Relaxed surfaces of WMo2O6 (I4/m)

Miller indices refer to the conventional cell with roughly a = 10.6 Å, c = 9.3 Å. A slab's termination, or an adsorbate's site, needn't be the most stable one. Unless it was free, the lattice is the bulk crystal's, which may come from another functional.

A (110) slab (16 Mo, 48 O and 8 W atoms), relaxed in r2SCAN+U:
72
Lattice="8.8683 0 0 -3.8269 8.0001 0 0 0 29.2426" pbc="T T F"
O 5.309 2.09 7.445
O -1.904 5.176 7.452
O -0.583 7.67 7.601
Mo 4.746 0.722 8.532
Mo 6.576 3.338 8.542
W -0.87 6.138 8.567
O 0.963 6.708 9.188
O 6.58 1.432 9.441
O -0.58 4.415 9.413
O -1.945 6.807 9.844
O 0.429 1.457 9.872
O 3.651 1.472 9.944
O 2.384 4.057 9.912
O 3.937 6.98 9.856
O 5.294 4.04 9.963
Mo 2.28 6.001 10.744
W 7.738 0.702 10.761
Mo 0.606 3.362 10.808
Mo 2.014 0.599 11.037
W 3.772 3.217 11.003
Mo 5.389 5.911 11.015
O -1.098 2.339 11.741
O 2.443 7.958 11.723
O 2.136 2.441 11.92
O 3.765 5 11.884
O 0.73 5.155 11.933
O -3.596 7.851 11.864
O 4.894 2.474 12.314
O -2.015 5.236 12.366
O -0.563 7.556 12.37
Mo 4.963 0.579 13.258
Mo 6.647 3.263 13.253
W -0.426 5.853 13.252
O -0.561 4.179 14.2
O 1.027 6.688 14.21
O 6.453 1.517 14.391
O -1.416 6.476 14.852
O 4.012 1.297 15.043
O 5.59 3.812 15.033
W 5.464 2.142 15.99
Mo -1.62 4.727 15.984
Mo 0.075 7.404 15.99
O 5.593 0.442 16.877
O 7.059 2.753 16.873
O 0.12 5.482 16.929
O 4.335 2.883 17.31
O 1.28 2.98 17.322
O 8.634 0.144 17.379
O 2.886 5.554 17.359
O 2.584 0.019 17.502
O 6.124 5.638 17.52
Mo -0.329 2.075 18.206
W 1.275 4.791 18.239
Mo 3.007 7.412 18.227
Mo 2.771 1.997 18.434
Mo 4.43 4.646 18.499
W -2.706 7.284 18.481
O -0.247 3.929 19.299
O 2.631 3.902 19.331
O 1.36 6.519 19.279
O 1.13 1.015 19.37
O 6.98 1.183 19.399
O 4.597 6.564 19.387
O 4.233 1.382 19.829
O -1.548 6.553 19.801
O 5.635 3.763 20.054
W 5.913 1.864 20.676
Mo -1.396 4.593 20.71
Mo 0.173 7.373 20.7
O 7.171 2.783 21.641
O 5.491 0.516 21.79
O -0.405 5.691 21.797

A (100) slab (16 Mo, 48 O and 8 W atoms), relaxed in r2SCAN+U:
72
Lattice="9.4561 0 0 0 10.6106 0 0 0 24.646" pbc="T T F"
O 3.29 8.703 7.321
O 6.174 8.705 7.317
O -0.001 8.532 7.432
W 4.735 8.763 8.388
O 1.434 0.203 8.547
O 4.73 0.084 8.625
O 8.018 0.193 8.612
Mo 1.54 8.787 8.585
Mo 7.924 8.785 8.583
O 1.467 2.701 8.813
O 8.012 2.677 8.827
Mo 3.136 1.43 8.95
Mo 6.312 1.435 8.951
O 4.718 2.813 9.009
O 4.727 6.94 9.055
W 0.016 1.443 9.197
O 1.48 6.775 9.161
O 7.972 6.777 9.169
O 3.156 8.806 9.834
O 6.29 8.797 9.838
O 0.005 8.659 10.001
W 0.002 6.713 10.437
O 0.005 4.845 10.493
Mo 3.158 6.807 10.468
Mo 6.296 6.806 10.472
O 3.216 4.703 10.677
O 6.243 4.681 10.672
Mo 1.583 3.432 10.836
Mo 7.888 3.43 10.834
O 3.142 2.08 10.869
O 6.305 2.099 10.867
W 4.723 3.449 10.875
O 0.012 1.816 10.953
O 1.375 6.884 11.741
O 8.081 6.882 11.741
O 4.717 7.068 11.898
O 4.717 3.543 12.748
O 1.375 3.727 12.905
O 8.081 3.729 12.905
O 0.012 8.794 13.693
Mo 1.583 7.179 13.81
W 4.723 7.162 13.771
Mo 7.888 7.18 13.812
O 3.142 8.531 13.777
O 6.305 8.512 13.779
O 3.216 5.908 13.969
O 6.243 5.93 13.974
Mo 3.158 3.803 14.178
Mo 6.296 3.805 14.174
W 0.002 3.897 14.209
O 0.005 5.765 14.153
O 0.005 1.951 14.645
O 3.156 1.805 14.812
O 6.29 1.813 14.808
W 0.016 9.168 15.449
O 1.48 3.836 15.485
O 7.972 3.834 15.477
O 4.727 3.67 15.591
O 4.718 7.797 15.637
Mo 3.136 9.18 15.696
Mo 6.312 9.175 15.695
O 1.467 7.909 15.833
O 8.012 7.934 15.819
O 8.018 10.418 16.034
O 4.73 10.527 16.021
Mo 1.54 1.824 16.061
Mo 7.924 1.826 16.063
O 1.434 10.407 16.099
W 4.735 1.847 16.258
O -0.001 2.079 17.214
O 3.29 1.907 17.325
O 6.174 1.906 17.329

A (123) slab (32 Mo, 96 O and 16 W atoms), relaxed in r2SCAN+U:
144
Lattice="8.8683 0 0 2.5207 22.8612 0 0 0 25.2496" pbc="T T F"
O 6.186 5.944 7.535
O 7.561 20.905 7.54
O 3.077 6.551 7.571
O 7.292 13.563 7.582
O 10.912 21.999 7.59
O 3.918 13.939 7.673
O 1.45 9.453 7.824
O 9.184 6.942 7.897
O 9.904 14.494 7.864
O 2.279 16.962 7.877
O 4.978 21.666 8.095
Mo 0.895 0.125 8.231
O 0.249 2.017 8.334
W 1.923 7.707 8.298
Mo 2.893 15.259 8.309
Mo 9.475 20.757 8.55
Mo 7.648 5.808 8.573
Mo 5.58 12.968 8.743
Mo 4.563 5.401 8.759
W 8.68 13.492 8.753
O 3.534 8.862 8.909
O 4.478 16.364 8.894
W 6.336 20.725 8.865
O 2.527 1.429 8.986
Mo 3.46 18.184 9.035
Mo 2.543 10.644 9.103
W 1.428 3.057 9.363
O 9.207 4.601 9.426
O 9.995 12.303 9.358
O 5.299 19.278 9.426
O 2.31 19.939 9.552
O 3.078 4.144 9.72
O 6.27 4.685 9.722
O 7.287 12.353 9.716
O 7.945 19.88 9.733
O 4.247 11.791 9.916
O 1.88 7.28 10.085
O 5.547 14.329 10.248
O 8.582 14.565 10.249
O 2.784 14.933 10.219
O 9.636 21.932 10.166
O 3.499 22.542 10.22
O 7.718 6.722 10.341
O 6.509 21.885 10.298
O 4.801 6.593 10.399
Mo 2.77 0.671 10.883
Mo 3.643 8.264 10.864
W 4.56 15.808 10.882
O 3.632 17.548 10.961
O 2.67 10.197 11.098
W 2.443 21.186 11.095
O 1.721 2.488 11.177
Mo 9.492 5.946 11.238
Mo 10.271 13.624 11.289
W 6.305 5.784 11.441
Mo 8.17 21.061 11.415
O 5.133 9.565 11.516
Mo 7.136 13.481 11.486
O 4.514 1.668 11.624
O 6.082 16.845 11.565
Mo 5.217 18.804 11.652
Mo 3.426 3.575 11.775
W 4.166 11.231 11.812
O 4.02 20.473 12.008
O 2.971 12.645 12.246
O 9.974 20.336 12.24
O 5.212 4.58 12.327
O 2.289 5.206 12.334
O 5.713 12.222 12.263
O 7.971 5.086 12.367
O 8.799 12.767 12.469
O 6.859 19.851 12.501
O 4.434 15.301 12.746
O 2.494 22.384 12.777
O 6.483 7.084 12.912
O 0.802 7.204 12.878
O 3.563 7.71 12.918
O 3.06 0.069 12.983
O 10.187 14.815 13.006
O 8.322 22.506 13
O 7.274 14.678 13.239
W 4.606 1.06 13.434
Mo 5.348 8.716 13.472
O 4.259 10.622 13.622
Mo 6.076 16.347 13.594
O 3.639 2.726 13.731
O 5.211 18.306 13.681
W 2.468 6.507 13.805
Mo 3.123 14.091 13.832
Mo 4.157 21.671 13.76
Mo 8.149 6.344 14.007
Mo 9.891 21.527 13.957
O 6.103 2.094 14.148
O 7.052 9.803 14.069
W 8.851 13.965 14.151
O 7.661 17.603 14.286
Mo 5.13 4.027 14.382
Mo 6.003 11.619 14.364
W 6.733 19.344 14.364
O 3.971 5.697 14.848
O 1.055 5.569 14.905
O 4.785 13.267 14.949
O 7.795 12.61 15.027
O 8.51 20.219 15.027
O 2.712 20.586 14.997
O 5.746 20.823 14.999
O 1.657 13.22 15.08
O 6.893 5.011 15.161
O 4.526 0.5 15.33
O 2.503 7.606 15.524
O 5.695 8.146 15.527
O 3.348 15.272 15.514
O 4.007 22.799 15.53
O 8.984 15.213 15.694
O 8.434 7.69 15.819
O 5.994 15.873 15.821
W 7.345 9.233 15.883
O 10.167 22.848 15.888
Mo 6.23 1.646 16.144
Mo 7.833 16.968 16.211
O 5.239 3.428 16.337
O 6.246 10.861 16.26
W 4.958 14.426 16.381
O 6.816 18.788 16.353
Mo 4.21 6.89 16.487
W 2.613 21.659 16.493
Mo 5.713 22.183 16.503
Mo 1.125 6.482 16.672
Mo 1.818 14.395 16.697
W 6.85 4.584 16.948
O 8.523 10.274 16.913
Mo 8.4 19.892 16.937
Mo 7.877 12.165 17.015
O 6.316 13.486 17.151
O 8.457 5.349 17.349
O 7.323 2.838 17.422
O 9.014 18.189 17.369
O 10.257 20.658 17.382
O 7.376 21.212 17.574
O 5.695 5.739 17.675
O 2.587 6.346 17.711
O 9.249 13.152 17.656
O 3.732 14.247 17.706
O 4.001 21.588 17.664

A (100) slab (16 Mo, 48 O and 8 W atoms), relaxed in r2SCAN+U:
72
Lattice="9.4561 0 0 0 10.6106 0 0 0 26.0552" pbc="T T F"
O 0 2.053 7.341
O 3.29 8.902 8.214
O 6.167 8.902 8.214
W 0 1.902 9.04
O 1.37 0.471 9.234
O 8.086 0.471 9.235
W 4.728 8.948 9.274
O 1.533 3.039 9.366
O 7.924 3.039 9.366
O 4.728 0.267 9.455
Mo 3.103 1.619 9.534
Mo 6.354 1.619 9.534
O 4.728 2.975 9.616
Mo 1.678 9.07 9.607
Mo 7.779 9.071 9.609
O 4.728 7.087 9.855
O 1.489 6.95 9.955
O 7.967 6.95 9.955
O 0 8.816 10.768
O 3.266 8.962 10.806
O 6.189 8.962 10.806
O 0 2.185 11.212
O 0 4.95 11.172
W 0 6.816 11.174
Mo 3.158 6.929 11.261
Mo 6.298 6.929 11.261
Mo 1.542 3.493 11.442
Mo 7.914 3.493 11.442
O 3.359 4.803 11.375
O 6.097 4.803 11.375
O 3.231 2.205 11.472
O 6.226 2.205 11.472
W 4.728 3.531 11.495
O 1.367 6.962 12.51
O 8.089 6.962 12.51
O 4.728 7.127 12.682
O 4.728 3.484 13.373
O 1.367 3.649 13.546
O 8.089 3.648 13.546
Mo 1.542 7.118 14.613
W 4.728 7.08 14.56
Mo 7.914 7.118 14.613
O 3.231 8.406 14.583
O 6.226 8.406 14.583
O 3.359 5.807 14.68
O 6.097 5.807 14.68
Mo 3.158 3.681 14.794
Mo 6.298 3.681 14.794
O 0 8.425 14.843
W 0 3.795 14.882
O 0 5.661 14.883
O 3.266 1.649 15.25
O 6.189 1.649 15.249
O 0 1.794 15.287
O 1.489 3.66 16.1
O 7.967 3.66 16.1
O 4.728 3.524 16.2
Mo 1.678 1.54 16.448
Mo 7.779 1.54 16.447
O 4.728 7.635 16.439
Mo 3.103 8.991 16.521
Mo 6.354 8.991 16.521
O 4.728 10.343 16.6
O 1.533 7.572 16.689
O 7.924 7.572 16.689
W 4.728 1.663 16.781
O 1.37 10.14 16.821
O 8.086 10.139 16.82
W 0 8.708 17.015
O 3.29 1.708 17.842
O 6.167 1.708 17.841
O 0 8.557 18.714

A (112) slab (24 Mo, 72 O and 12 W atoms), relaxed in r2SCAN+U:
108
Lattice="8.8683 0 0 0 15.0057 0 0 0 27.5487" pbc="T T F"
O 5.047 11.858 7.405
O 8.35 12.822 7.602
O 2.423 12.393 8.038
O 1.952 7.137 8.078
Mo 6.932 11.472 8.378
Mo 0.859 13.664 8.421
W 3.803 11.364 8.632
Mo 0.952 8.888 8.706
O 0.242 0.5 8.84
O 6.219 4.331 8.801
O 2.772 9.812 8.88
O 3.127 4.69 8.998
O 0.332 5.282 9.205
O 8.639 10.472 9.224
O 5.385 10.348 9.316
O 2.522 14.793 9.4
W 2.023 6.024 9.508
Mo 7.729 4.134 9.751
Mo 4.594 3.589 9.95
W 1.46 1.287 10.056
O 7.061 12.314 10.184
O 1.012 7.805 10.309
O 3.93 12.205 10.266
O 0.923 12.88 10.287
O 0.403 2.812 10.416
O 3.469 7.049 10.404
O 3.128 2.254 10.659
O 6.375 2.726 10.806
W 8.741 11.416 11.023
Mo 2.644 8.9 11.076
Mo 5.604 11.192 11.211
Mo 2.709 13.695 11.17
O 1.919 5.299 11.397
O 7.777 4.689 11.657
O 1.699 0.471 11.777
O 4.906 4.51 11.77
O 7.404 10.318 11.831
O 1.449 10.51 11.761
O 4.426 14.571 12.03
O 4.342 9.776 12.128
Mo 0.718 3.897 12.333
Mo 3.621 6.152 12.284
Mo 3.431 1.358 12.574
W 6.39 3.458 12.559
O 8.777 12.284 12.823
O 2.727 7.984 12.934
O 5.706 12.361 12.968
O 2.967 12.751 13.118
O 5.157 7.276 13.209
O 5.274 2.173 13.277
O 7.994 2.726 13.273
O 2.387 2.956 13.434
Mo 1.509 11.338 13.736
W 4.545 13.623 13.731
W 4.23 8.888 13.817
Mo 7.265 11.173 13.811
O 6.387 4.549 14.114
O 3.617 0.229 14.339
O 0.78 4.778 14.274
O 3.5 5.331 14.272
O 5.807 9.76 14.43
O 3.068 10.15 14.579
O 6.047 14.527 14.614
O 8.866 10.227 14.725
W 2.384 4.047 14.99
Mo 5.343 6.147 14.974
Mo 8.056 3.608 15.214
Mo 5.153 1.353 15.264
O 4.433 12.734 15.42
O 4.348 7.94 15.518
O 1.37 12.193 15.717
O 3.868 2.995 15.778
O 7.075 7.035 15.771
O 7.326 12.001 15.787
O 0.997 2.815 15.892
O 6.855 2.206 16.152
Mo 3.171 11.319 16.337
Mo 6.065 8.816 16.377
W 0.033 11.095 16.525
Mo 6.13 13.611 16.472
O 2.399 4.779 16.742
O 5.646 5.251 16.889
O 5.305 0.456 17.144
O 8.371 4.694 17.132
O 7.762 14.706 17.239
O 7.851 9.631 17.261
O 4.845 10.306 17.282
O 1.713 10.197 17.364
W 7.314 6.219 17.491
Mo 4.18 3.916 17.598
Mo 1.045 3.371 17.797
W 6.75 1.481 18.04
O 6.252 7.718 18.148
O 3.39 12.163 18.232
O 8.442 2.223 18.343
O 0.136 12.039 18.324
O 5.647 2.815 18.55
O 2.555 3.174 18.747
O 8.532 7.005 18.708
O 6.003 12.699 18.669
Mo 7.822 13.623 18.842
W 4.971 11.147 18.916
Mo 7.915 8.847 19.126
Mo 1.842 11.039 19.17
O 6.822 0.368 19.47
O 6.352 10.117 19.51
O 0.424 9.689 19.946
O 3.728 10.652 20.143

A (233) slab (40 Mo, 120 O and 20 W atoms, net moment 2 μB), relaxed in r2SCAN+U:
180
Lattice="14.2128 0 0 0.815 17.4113 0 0 0 27.191" pbc="T T F"
O 12.169 6.626 7.361
O 1.496 14.832 7.989
Mo 13.666 5.273 8.081
O 10.706 8.794 8.345
O 1.188 0.63 8.512
O 0.837 3.804 8.453
O 8.458 10.892 8.608
O 3.332 5.144 8.814
W 11.386 7.239 8.885
O 13.858 16.766 8.914
Mo 10.477 10.797 8.986
W 1.44 16.352 8.953
O 5.897 7.022 9.103
Mo 2.146 13.038 9.06
O 9.975 0.127 9.202
O 7.456 4.825 9.218
Mo 5.312 5.221 9.175
O 3.449 16.23 9.23
O 0.794 6.137 9.326
O 12.549 10.895 9.348
O 10.935 12.798 9.409
O 12.278 5.395 9.474
O 3.125 11.309 9.521
O 5.763 11.939 9.588
Mo 2.927 0.817 9.666
O 9.892 6.588 9.739
W 1.926 4.494 9.772
Mo 7.725 6.882 9.82
Mo 7.156 10.597 9.85
Mo 12.149 16.564 9.883
O 14.659 12.65 9.993
O 4.992 0.675 10.086
O 7.8 2.156 10.126
W 12.619 12.768 10.087
O 12.528 7.876 10.179
O 2.789 2.875 10.252
O 12.827 14.639 10.311
O 3.513 13.551 10.391
O 7.885 8.831 10.596
O 1.433 15.824 10.733
Mo 8.618 0.377 10.759
W 7.679 3.814 10.813
O 5.669 3.993 10.762
W 4.349 11.711 10.842
Mo 13.59 6.109 10.926
O 10.487 10.054 10.883
O 9.564 3.89 11.14
Mo 12.617 9.801 11.13
Mo 3.553 15.495 11.139
O 0.537 4.402 11.216
O 10.578 16.092 11.331
O 2.866 5.238 11.421
O 0.498 9.601 11.394
O 5.323 10.209 11.359
O 5.62 15.604 11.357
O 7.931 5.78 11.498
O 3.062 0.143 11.595
O 7.976 11.148 11.577
O 12.902 11.809 11.719
O 12.921 16.997 11.651
W 5.06 0.1 11.813
Mo 9.973 5.891 11.832
Mo 0.833 11.668 11.918
Mo 3.997 3.566 11.97
O 7.756 17.373 11.992
W 9.077 9.483 12.103
O 2.918 11.392 12.137
Mo 14.072 15.259 12.057
O 12.112 5.676 12.326
O 0.671 7.013 12.325
O 5.286 12.655 12.294
O 9.716 0.964 12.395
O 4.993 1.804 12.629
O 7.539 3.223 12.638
O 10.06 7.845 12.564
O 0.936 13.582 12.739
Mo 1.426 5.152 12.935
Mo 6.43 10.985 13.014
W 11.363 16.686 12.976
Mo 9.658 2.988 13.089
W 0.607 8.739 13.111
O 12.911 8.85 13.062
Mo 5.547 14.567 13.183
O 3.445 14.845 13.173
O 7.703 9.322 13.427
O 12.407 15.137 13.377
O 11.716 3.084 13.467
O 2.515 8.671 13.474
O 2.524 3.411 13.568
O 7.597 14.449 13.579
O 5.798 16.644 13.625
O 4.876 4.312 13.74
O 10.076 4.984 13.73
O 10.108 10.208 13.677
O 0.878 10.588 13.718
O 0.885 15.924 13.717
O 9.946 16.218 14.038
Mo 7.834 16.507 14.035
Mo 6.176 2.679 14.146
O 13.908 4.807 14.141
W 11.985 4.954 14.078
Mo 2.942 10.692 14.114
W 2.023 14.313 14.204
O 11.543 0.122 14.347
Mo 11.17 8.529 14.267
O 7.611 11.866 14.546
O 5.065 10.445 14.559
O 2.644 5.779 14.73
O 7.293 1.023 14.916
O 11.942 6.628 14.895
O 0.489 8.005 14.878
O 2.9 12.653 14.881
W 3.475 4.133 15.047
O 9.651 2.313 15.073
Mo 13.534 15.8 15.071
Mo 8.621 10.085 15.177
O 5.645 13.706 15.219
Mo 11.745 2.02 15.258
Mo 2.617 7.821 15.384
W 7.517 13.546 15.375
O 13.876 1.866 15.455
O 14.667 14.103 15.52
O 4.554 2.545 15.566
O 9.529 13.557 15.603
O 4.654 7.88 15.682
O 7.226 3.475 15.828
O 12.085 4.048 15.797
O 9.739 8.42 15.796
O 7.761 15.476 15.853
O 12.062 9.298 16.026
O 2.826 14.976 15.964
Mo 14.161 3.87 16.074
O 3.035 9.771 16.061
Mo 9.817 15.598 16.078
O 2.092 3.566 16.284
Mo 13.208 7.584 16.277
W 8.237 1.978 16.359
O 6.928 9.66 16.419
W 4.946 9.863 16.371
O 11.953 15.287 16.439
O 4.601 4.866 16.486
Mo 3.967 13.304 16.482
O 14.752 16.466 16.739
O 9.04 0.15 16.814
O 9.801 10.806 16.94
O 14.278 5.803 17.003
W 14.168 0.885 17.076
O 4.815 11.494 17.087
O 7.609 12.978 17.101
O 12.113 1.04 17.169
Mo 5.433 3.112 17.289
Mo 1.304 14.517 17.29
Mo 4.852 6.8 17.366
W 10.659 9.198 17.423
O 2.692 7.112 17.478
Mo 9.673 12.863 17.521
O 6.79 1.789 17.619
O 9.437 2.384 17.687
O 14.514 8.278 17.741
O 1.628 0.871 17.775
O 14.223 2.763 17.848
O 11.8 7.536 17.878
Mo 7.291 8.409 17.99
O 5.147 8.812 17.967
O 2.553 13.453 18.019
O 9.949 14.865 17.975
Mo 10.434 0.643 18.136
O 6.672 6.603 18.065
Mo 2.072 2.876 18.203
O 13.769 14.387 18.249
W 11.978 14.758 18.216
W 1.192 6.449 18.312
O 9.251 8.522 18.381
O 4.114 2.842 18.509
O 11.437 13.064 18.648
O 1.868 4.876 18.825
O 11.732 9.856 18.782
Mo 13.116 8.4 19.134
O 11.905 16.285 19.184
O 0.413 7.031 19.844

A (213) slab (32 Mo, 96 O and 16 W atoms), relaxed in r2SCAN+U:
144
Lattice="8.8683 0 0 -2.5207 22.8612 0 0 0 25.5166" pbc="T T F"
O 0.125 0.388 6.997
O -0.688 7.579 6.997
O -0.585 13.702 7.712
O 2.45 18.473 7.848
O 3.734 10.951 7.962
O 4.624 3.81 8.238
O 0.618 11.161 8.202
O 5.75 19.398 8.225
O 1.07 2.862 8.382
O 7.489 4.229 8.352
O 6.689 11.668 8.514
Mo 0.308 0.911 8.575
Mo -1.636 15.316 8.642
O -0.192 18.895 8.575
W -0.844 7.921 8.662
Mo 4.331 17.942 8.749
Mo 3.168 2.411 8.898
Mo 5.203 10.52 8.907
W -0.498 12.385 8.937
O 0.192 16.19 8.905
W 6.125 3.193 9.02
Mo 2.153 10.024 8.96
W 1.194 17.776 8.959
Mo -1.744 20.161 9.124
Mo 0.405 4.495 9.204
O 6.697 9.043 9.343
O 2.07 0.755 9.423
O 7.639 1.734 9.426
O 0.849 8.449 9.415
O 6.038 16.78 9.392
O 4.942 1.6 9.454
O 2.802 16.675 9.491
O 3.866 8.964 9.664
O -2.333 22.005 9.657
O -0.535 6.352 9.767
O 0.923 13.19 10.022
O 7.305 13.936 10.007
O 1.872 5.433 10.164
O -0.024 21.012 10.217
O -0.613 11.275 10.676
O 1.326 18.273 10.719
O 4.465 18.45 10.681
O 3.088 3.072 10.812
O -1.721 19.048 10.819
O 6.154 3.345 10.928
O 5.246 10.687 10.896
Mo 0.059 14.923 10.946
O 0.324 3.643 10.995
O 2.363 10.474 10.966
Mo 0.96 7.115 11.062
W -0.709 22.533 11.124
W 6.174 17.464 11.303
Mo 7.044 9.762 11.395
Mo 7.793 2.119 11.509
Mo 3.019 17.149 11.502
Mo 4.738 1.841 11.57
W 3.833 9.313 11.551
Mo 1.039 11.995 11.739
O -1.118 16.422 11.832
Mo 0.136 19.637 11.824
O 0.575 0.862 11.899
W 2.018 4.214 11.9
O 4.838 16.187 11.909
O 3.407 0.287 11.995
O 2.756 7.866 11.969
O 5.449 8.432 12.067
O 1.722 15.615 12.078
O -0.112 8.579 12.236
O 6.371 0.768 12.261
O 1.122 5.736 12.642
O 0.139 13.699 12.598
O -0.695 21.324 12.711
O 1.906 20.203 12.797
O 3.591 4.965 12.917
O 2.606 12.925 12.875
O 6.228 17.896 13.25
O 3.838 10.083 13.284
O 2.009 3.047 13.434
O 7.147 10.231 13.453
O 0.97 10.796 13.549
O 0.325 18.378 13.515
O 7.762 2.476 13.603
W 1.712 14.45 13.613
O 3.157 17.801 13.61
O 4.849 2.242 13.679
Mo 1.074 21.889 13.685
Mo 2.689 6.667 13.779
Mo -1.007 16.825 13.941
Mo 0.712 1.513 14.009
W -0.106 9.35 13.969
Mo 4.807 16.544 14.002
Mo 5.551 8.901 14.125
W 6.425 1.199 14.207
W 1.92 18.993 14.384
Mo 2.766 11.548 14.457
O 3.407 15.022 14.518
Mo 3.67 3.739 14.568
O 7.349 7.976 14.624
O 1.364 8.188 14.553
O 6.447 15.32 14.584
O 0.643 15.593 14.7
O 2.931 22.478 14.692
O 8.133 0.212 14.83
O 2.406 0.39 14.793
O 4.34 7.388 14.842
O 1.235 20.513 15.292
O 1.858 13.233 15.352
O 5.292 4.728 15.506
O 2.805 5.471 15.495
O 4.263 12.31 15.751
O -0.138 9.698 15.856
O 3.545 19.521 15.852
O 0.928 1.987 16.02
O 6.561 1.882 16.12
O 2.877 10.214 16.104
O 4.962 16.931 16.085
O -1.21 17.066 16.057
O 1.662 17.911 16.086
O 5.898 9.62 16.177
Mo 3.327 14.171 16.309
Mo 2.954 21.364 16.387
W 6.476 15.474 16.492
W 2.536 0.885 16.554
O 3.539 2.47 16.611
W 4.225 6.276 16.579
Mo 7.392 8.142 16.612
Mo 1.575 8.637 16.559
Mo 0.564 16.256 16.613
Mo 8.268 0.721 16.762
Mo 5.367 3.347 16.869
W 4.571 10.743 16.858
Mo 3.424 17.756 16.935
O 1.401 22.627 16.937
O 5.906 6.993 17.003
O 2.662 15.805 17.13
O 5.112 14.437 17.16
O 3.109 7.499 17.316
O -0.892 14.857 17.275
O 4.327 22.126 17.287
O -0.006 7.71 17.555
O 1.279 0.189 17.664
O 4.315 4.958 17.803
O 4.415 11.086 18.522
O 3.606 18.28 18.512

A (213) slab (32 Mo, 96 O and 16 W atoms), relaxed in r2SCAN+U:
144
Lattice="8.8683 0 0 -2.5207 22.8612 0 0 0 25.3136" pbc="T T F"
O -1.422 21.604 7.544
O -0.497 13.614 7.595
O -0.114 6.462 7.694
O 3.877 10.718 7.73
O 2.7 18.376 7.718
O 4.664 3.397 7.978
O 1.321 3.46 8.122
O 0.735 11.115 8.058
O 5.973 19.118 8.119
O 0.028 18.786 8.275
Mo 0.031 0.207 8.426
O 6.798 11.528 8.376
O 7.229 4.2 8.549
Mo -1.445 15.224 8.496
Mo 4.531 17.815 8.628
Mo 5.329 10.321 8.739
Mo 2.269 9.971 8.802
W -0.418 12.271 8.829
O 0.353 16.116 8.816
W 1.371 17.72 8.79
Mo -1.513 20.19 8.775
Mo 2.939 2.419 8.85
W 6.04 2.913 9.042
Mo 0.263 4.661 9.049
W -0.684 7.59 8.953
O 7.378 1.598 9.09
O 6.817 8.865 9.171
O 1.638 0.899 9.436
O 0.865 8.559 9.433
O 2.96 16.571 9.381
O 4.705 1.475 9.55
O 3.91 8.823 9.529
O 6.219 16.65 9.453
O 1.028 13.12 9.894
O -1.448 13.876 9.881
O 6.365 21.73 9.878
O 1.673 5.511 10.146
O -0.033 21.06 10.076
O 7.934 6.282 10.259
O 1.483 18.303 10.53
O -0.551 11.242 10.559
O 4.693 18.354 10.591
O 5.24 10.613 10.692
O -1.514 18.924 10.681
O 3.02 3.123 10.77
O 6.008 3.317 10.841
O 0.278 3.498 10.805
O 2.421 10.438 10.803
Mo 0.202 14.844 10.802
W -0.883 22.502 11.019
Mo 0.821 7.189 11.1
W 6.33 17.475 11.19
Mo 7.743 2.051 11.344
Mo 7.048 9.721 11.296
W 3.848 9.228 11.394
Mo 3.135 17.108 11.356
Mo 4.533 1.864 11.565
Mo 1.105 11.957 11.63
O -1.05 16.36 11.608
Mo 0.253 19.66 11.643
W 1.827 4.249 11.811
O 0.404 0.771 11.922
O 2.689 7.859 11.878
O 4.924 16.196 11.934
O 3.221 0.33 11.95
O 5.446 8.39 11.976
O 1.823 15.622 11.958
O 6.249 0.756 12.229
O -0.221 8.635 12.159
O 0.262 13.694 12.491
O 0.973 5.744 12.621
O -0.741 21.235 12.581
O 2.723 12.926 12.715
O 1.956 20.319 12.684
O 3.45 4.993 12.841
O 3.848 10.057 13.1
O 6.349 17.915 13.063
O 7.051 10.259 13.282
O 0.501 18.368 13.324
O 7.68 2.462 13.367
O 1.903 3.055 13.355
O 3.346 17.922 13.39
O 0.997 10.827 13.5
W 1.888 14.443 13.499
Mo 0.956 21.901 13.599
O 4.787 2.316 13.725
Mo 2.566 6.716 13.739
Mo -0.817 16.826 13.727
Mo 0.604 1.552 13.917
Mo 4.87 16.618 13.933
Mo 5.53 8.975 14.035
W -0.121 9.407 13.956
W 6.266 1.209 14.074
Mo 2.852 11.507 14.249
W 2.083 19.034 14.198
Mo 3.52 3.842 14.507
O 3.445 15.191 14.501
O 6.596 15.352 14.46
O 0.701 15.578 14.538
O 7.301 8.083 14.648
O 1.298 8.184 14.639
O 2.744 22.603 14.61
O 7.907 0.301 14.708
O 2.262 0.374 14.757
O 4.242 7.439 14.778
O 4.621 12.432 15.054
O 2.033 13.19 15.192
O 1.275 20.506 15.194
O 5.185 4.802 15.404
O 2.69 5.526 15.444
O 3.714 19.84 15.448
O -0.999 17.219 15.768
O 2.03 17.822 15.83
O 6.43 2.009 15.864
O 0.793 2.065 15.935
O -0.236 9.834 15.942
O 2.816 10.149 15.924
O 5.735 9.828 16.081
O 5.21 17.099 16.2
W 4.384 11.106 16.348
Mo 3.458 14.042 16.264
W 6.565 15.77 16.251
Mo 0.776 16.276 16.449
W 2.386 0.901 16.506
W 4.138 6.43 16.502
Mo 2.734 21.3 16.459
Mo 8.11 0.883 16.625
O 3.428 2.447 16.564
Mo 7.285 8.381 16.624
Mo 1.411 8.725 16.598
Mo 5.196 3.466 16.776
O 5.354 14.516 16.767
Mo 3.661 18.398 16.822
O 5.775 7.172 16.947
O 4.06 22.312 17.047
O 1.157 22.585 16.983
O 2.43 15.294 17.183
O 2.993 7.551 17.3
O -0.928 15.253 17.297
O 1.037 0.274 17.576
O -0.178 7.874 17.638
O 3.858 12.244 17.621
O 4.242 5.038 17.696
O 2.556 19.926 17.681
